Relaxed structures from a DFT study of AlHI adsorbed on Cu(111)

They can include metastable forms and reference structures, such as a clean host or a free molecule. Learned potentials proposed many of the starting structures, and made any amorphous part.

A slab (AlCu64HI), relaxed in rev-vdW-DF2 with the first 32 atoms held:
67
Lattice="10.2041 0 0 -5.102 8.837 0 0 0 22.5" pbc="T T F"
Cu 1.276 0.736 6
Cu 3.826 0.736 6
Cu 6.378 0.736 6
Cu 8.929 0.736 6
Cu 0 2.946 6
Cu 2.551 2.946 6
Cu 5.102 2.946 6
Cu 7.653 2.946 6
Cu -1.276 5.155 6
Cu 1.275 5.155 6
Cu 3.826 5.155 6
Cu 6.378 5.155 6
Cu -2.551 7.364 6
Cu 0 7.364 6
Cu 2.551 7.364 6
Cu 5.102 7.364 6
Cu 0 0 8.083
Cu 2.551 0 8.083
Cu 5.102 0 8.083
Cu 7.653 0 8.083
Cu -1.276 2.209 8.083
Cu 1.275 2.209 8.083
Cu 3.826 2.209 8.083
Cu 6.378 2.209 8.083
Cu -2.551 4.418 8.083
Cu 0 4.418 8.083
Cu 2.551 4.418 8.083
Cu 5.102 4.418 8.083
Cu -3.827 6.628 8.083
Cu -1.276 6.628 8.083
Cu 1.276 6.628 8.083
Cu 3.826 6.628 8.083
Cu -0.031 1.485 10.138
Cu 7.624 1.493 10.149
Cu -1.301 3.694 10.146
Cu 1.242 3.702 10.117
Cu 3.796 3.706 10.143
Cu 6.347 3.699 10.148
Cu 5.072 5.911 10.149
Cu 2.521 1.484 10.154
Cu 5.057 1.486 10.173
Cu -2.584 5.925 10.169
Cu -0.031 5.902 10.156
Cu 2.517 5.905 10.159
Cu -3.855 8.125 10.165
Cu -1.313 8.123 10.169
Cu 1.245 8.12 10.151
Cu 3.792 8.12 10.153
Cu 1.194 0.771 12.222
Cu 6.348 0.758 12.212
Cu 8.878 0.763 12.231
Cu -0.051 2.967 12.218
Cu 2.529 3.015 12.184
Cu 5.066 2.978 12.216
Cu 7.611 2.97 12.216
Cu -1.31 5.164 12.211
Cu 1.237 5.171 12.237
Cu 3.788 5.188 12.221
Cu 6.332 5.168 12.209
Cu -0.016 7.372 12.197
Cu 2.51 7.388 12.226
Cu 5.038 7.373 12.2
Cu 3.804 0.776 12.262
Cu -2.597 7.364 12.251
Al 1.294 2.365 14.175
I -2.508 8.65 14.659
H 1.138 2.734 15.712

A slab (AlCu64HI), relaxed in rev-vdW-DF2 with the first 32 atoms held:
67
Lattice="10.2041 0 0 -5.102 8.837 0 0 0 22.5" pbc="T T F"
Cu 1.276 0.736 6
Cu 3.826 0.736 6
Cu 6.378 0.736 6
Cu 8.929 0.736 6
Cu 0 2.946 6
Cu 2.551 2.946 6
Cu 5.102 2.946 6
Cu 7.653 2.946 6
Cu -1.276 5.155 6
Cu 1.275 5.155 6
Cu 3.826 5.155 6
Cu 6.378 5.155 6
Cu -2.551 7.364 6
Cu 0 7.364 6
Cu 2.551 7.364 6
Cu 5.102 7.364 6
Cu 0 0 8.083
Cu 2.551 0 8.083
Cu 5.102 0 8.083
Cu 7.653 0 8.083
Cu -1.276 2.209 8.083
Cu 1.275 2.209 8.083
Cu 3.826 2.209 8.083
Cu 6.378 2.209 8.083
Cu -2.551 4.418 8.083
Cu 0 4.418 8.083
Cu 2.551 4.418 8.083
Cu 5.102 4.418 8.083
Cu -3.827 6.628 8.083
Cu -1.276 6.628 8.083
Cu 1.276 6.628 8.083
Cu 3.826 6.628 8.083
Cu -0.026 1.488 10.139
Cu 2.523 1.493 10.127
Cu 5.068 1.491 10.144
Cu 7.621 1.491 10.148
Cu 2.523 5.91 10.149
Cu -3.852 8.11 10.146
Cu -1.31 8.11 10.145
Cu 1.245 8.12 10.149
Cu 3.797 8.119 10.149
Cu -1.309 3.71 10.162
Cu 1.251 3.693 10.159
Cu 3.794 3.694 10.16
Cu 6.349 3.712 10.16
Cu -2.583 5.914 10.171
Cu -0.039 5.907 10.172
Cu 5.081 5.903 10.172
Cu 1.21 0.776 12.209
Cu 3.815 0.78 12.205
Cu 6.345 0.76 12.218
Cu 8.886 0.761 12.219
Cu 7.613 2.945 12.199
Cu -0.03 2.96 12.214
Cu 2.516 2.958 12.244
Cu 5.06 2.965 12.209
Cu -1.285 5.161 12.244
Cu 1.255 5.173 12.215
Cu 3.777 5.176 12.22
Cu -2.588 7.418 12.234
Cu -0.018 7.407 12.213
Cu 2.515 7.385 12.217
Cu 5.045 7.405 12.214
Cu 6.315 5.159 12.253
Al 2.514 0.169 14.156
I -2.578 5.866 14.553
H 2.517 0.366 15.732

A slab (AlCu64HI), relaxed in rev-vdW-DF2 with the first 32 atoms held:
67
Lattice="10.2041 0 0 -5.102 8.837 0 0 0 22.5" pbc="T T F"
Cu 1.276 0.736 6
Cu 3.826 0.736 6
Cu 6.378 0.736 6
Cu 8.929 0.736 6
Cu 0 2.946 6
Cu 2.551 2.946 6
Cu 5.102 2.946 6
Cu 7.653 2.946 6
Cu -1.276 5.155 6
Cu 1.275 5.155 6
Cu 3.826 5.155 6
Cu 6.378 5.155 6
Cu -2.551 7.364 6
Cu 0 7.364 6
Cu 2.551 7.364 6
Cu 5.102 7.364 6
Cu 0 0 8.083
Cu 2.551 0 8.083
Cu 5.102 0 8.083
Cu 7.653 0 8.083
Cu -1.276 2.209 8.083
Cu 1.275 2.209 8.083
Cu 3.826 2.209 8.083
Cu 6.378 2.209 8.083
Cu -2.551 4.418 8.083
Cu 0 4.418 8.083
Cu 2.551 4.418 8.083
Cu 5.102 4.418 8.083
Cu -3.827 6.628 8.083
Cu -1.276 6.628 8.083
Cu 1.276 6.628 8.083
Cu 3.826 6.628 8.083
Cu -0.034 1.494 10.131
Cu 2.524 1.482 10.122
Cu 7.622 1.492 10.146
Cu 1.247 3.69 10.144
Cu 3.794 3.703 10.147
Cu 3.797 8.118 10.148
Cu 5.063 1.49 10.162
Cu -1.301 3.697 10.155
Cu 6.343 3.699 10.154
Cu -2.582 5.917 10.165
Cu -0.037 5.92 10.162
Cu 2.522 5.907 10.151
Cu 5.07 5.91 10.151
Cu -3.849 8.113 10.164
Cu -1.314 8.125 10.177
Cu 1.232 8.114 10.167
Cu 1.189 0.761 12.18
Cu 3.793 0.799 12.238
Cu 6.358 0.774 12.196
Cu 8.884 0.758 12.215
Cu -0.031 2.961 12.247
Cu 2.521 2.987 12.214
Cu 5.062 2.982 12.235
Cu 7.616 2.968 12.214
Cu -1.316 5.15 12.199
Cu 1.247 5.167 12.207
Cu 3.787 5.182 12.22
Cu 6.327 5.169 12.212
Cu -0.021 7.377 12.246
Cu 2.523 7.382 12.217
Cu 5.048 7.381 12.224
Cu -2.617 7.367 12.258
Al 2.317 1.563 14.171
I -1.22 7.975 14.642
H 2.085 1.857 15.715

A slab (AlCu64HI), relaxed in rev-vdW-DF2 with the first 32 atoms held:
67
Lattice="10.2041 0 0 -5.102 8.837 0 0 0 22.5" pbc="T T F"
Cu 1.276 0.736 6
Cu 3.826 0.736 6
Cu 6.378 0.736 6
Cu 8.929 0.736 6
Cu 0 2.946 6
Cu 2.551 2.946 6
Cu 5.102 2.946 6
Cu 7.653 2.946 6
Cu -1.276 5.155 6
Cu 1.275 5.155 6
Cu 3.826 5.155 6
Cu 6.378 5.155 6
Cu -2.551 7.364 6
Cu 0 7.364 6
Cu 2.551 7.364 6
Cu 5.102 7.364 6
Cu 0 0 8.083
Cu 2.551 0 8.083
Cu 5.102 0 8.083
Cu 7.653 0 8.083
Cu -1.276 2.209 8.083
Cu 1.275 2.209 8.083
Cu 3.826 2.209 8.083
Cu 6.378 2.209 8.083
Cu -2.551 4.418 8.083
Cu 0 4.418 8.083
Cu 2.551 4.418 8.083
Cu 5.102 4.418 8.083
Cu -3.827 6.628 8.083
Cu -1.276 6.628 8.083
Cu 1.276 6.628 8.083
Cu 3.826 6.628 8.083
Cu 2.512 1.486 10.141
Cu 1.239 3.699 10.123
Cu -2.585 5.911 10.148
Cu -0.032 5.908 10.138
Cu -3.861 8.117 10.146
Cu 1.241 8.116 10.148
Cu -0.031 1.498 10.165
Cu 5.064 1.493 10.151
Cu 7.618 1.489 10.153
Cu -1.303 3.7 10.16
Cu 3.791 3.719 10.164
Cu 6.339 3.699 10.157
Cu 2.531 5.903 10.166
Cu 5.06 5.91 10.162
Cu -1.309 8.121 10.15
Cu 3.793 8.119 10.159
Cu 1.228 0.75 12.219
Cu 3.781 0.755 12.214
Cu 6.333 0.759 12.215
Cu 8.882 0.766 12.222
Cu 2.481 2.928 12.183
Cu -0.044 2.97 12.243
Cu 5.058 2.951 12.219
Cu 7.614 2.964 12.217
Cu -1.324 5.181 12.217
Cu 1.189 5.178 12.198
Cu 6.366 5.178 12.205
Cu -2.589 7.391 12.212
Cu -0.046 7.386 12.211
Cu 2.494 7.404 12.216
Cu 5.072 7.416 12.21
Cu 3.846 5.215 12.286
H 4.009 5.353 13.899
Al 2.49 4.402 14.106
I 2.082 4.126 16.538

A slab (AlCu64HI), relaxed in rev-vdW-DF2 with the first 32 atoms held:
67
Lattice="10.2041 0 0 -5.102 8.837 0 0 0 22.5" pbc="T T F"
Cu 1.276 0.736 6
Cu 3.826 0.736 6
Cu 6.378 0.736 6
Cu 8.929 0.736 6
Cu 0 2.946 6
Cu 2.551 2.946 6
Cu 5.102 2.946 6
Cu 7.653 2.946 6
Cu -1.276 5.155 6
Cu 1.275 5.155 6
Cu 3.826 5.155 6
Cu 6.378 5.155 6
Cu -2.551 7.364 6
Cu 0 7.364 6
Cu 2.551 7.364 6
Cu 5.102 7.364 6
Cu 0 0 8.083
Cu 2.551 0 8.083
Cu 5.102 0 8.083
Cu 7.653 0 8.083
Cu -1.276 2.209 8.083
Cu 1.275 2.209 8.083
Cu 3.826 2.209 8.083
Cu 6.378 2.209 8.083
Cu -2.551 4.418 8.083
Cu 0 4.418 8.083
Cu 2.551 4.418 8.083
Cu 5.102 4.418 8.083
Cu -3.827 6.628 8.083
Cu -1.276 6.628 8.083
Cu 1.276 6.628 8.083
Cu 3.826 6.628 8.083
Cu -0.045 1.498 10.117
Cu 3.794 3.706 10.144
Cu 6.347 3.701 10.139
Cu -0.036 5.907 10.143
Cu 5.072 5.902 10.139
Cu -3.852 8.101 10.133
Cu 1.241 8.118 10.148
Cu 2.525 1.507 10.175
Cu 5.054 1.484 10.169
Cu 7.624 1.494 10.152
Cu -1.301 3.696 10.152
Cu 1.248 3.691 10.176
Cu -2.579 5.923 10.164
Cu 2.52 5.908 10.153
Cu -1.317 8.125 10.163
Cu 3.797 8.128 10.152
Cu 1.17 0.724 12.113
Cu 6.343 0.758 12.209
Cu 8.868 0.754 12.233
Cu -0.077 2.948 12.248
Cu 5.096 2.979 12.2
Cu 7.603 2.97 12.215
Cu -1.313 5.167 12.211
Cu 1.221 5.204 12.205
Cu 3.8 5.216 12.2
Cu 6.339 5.176 12.202
Cu -0.031 7.38 12.198
Cu 2.504 7.394 12.216
Cu 5.041 7.371 12.191
Cu 3.791 0.759 12.258
Cu 2.587 3.042 12.255
Cu -2.604 7.369 12.261
H 2.746 3.142 13.9
Al 1.292 2.131 14.124
I -2.255 8.687 14.731
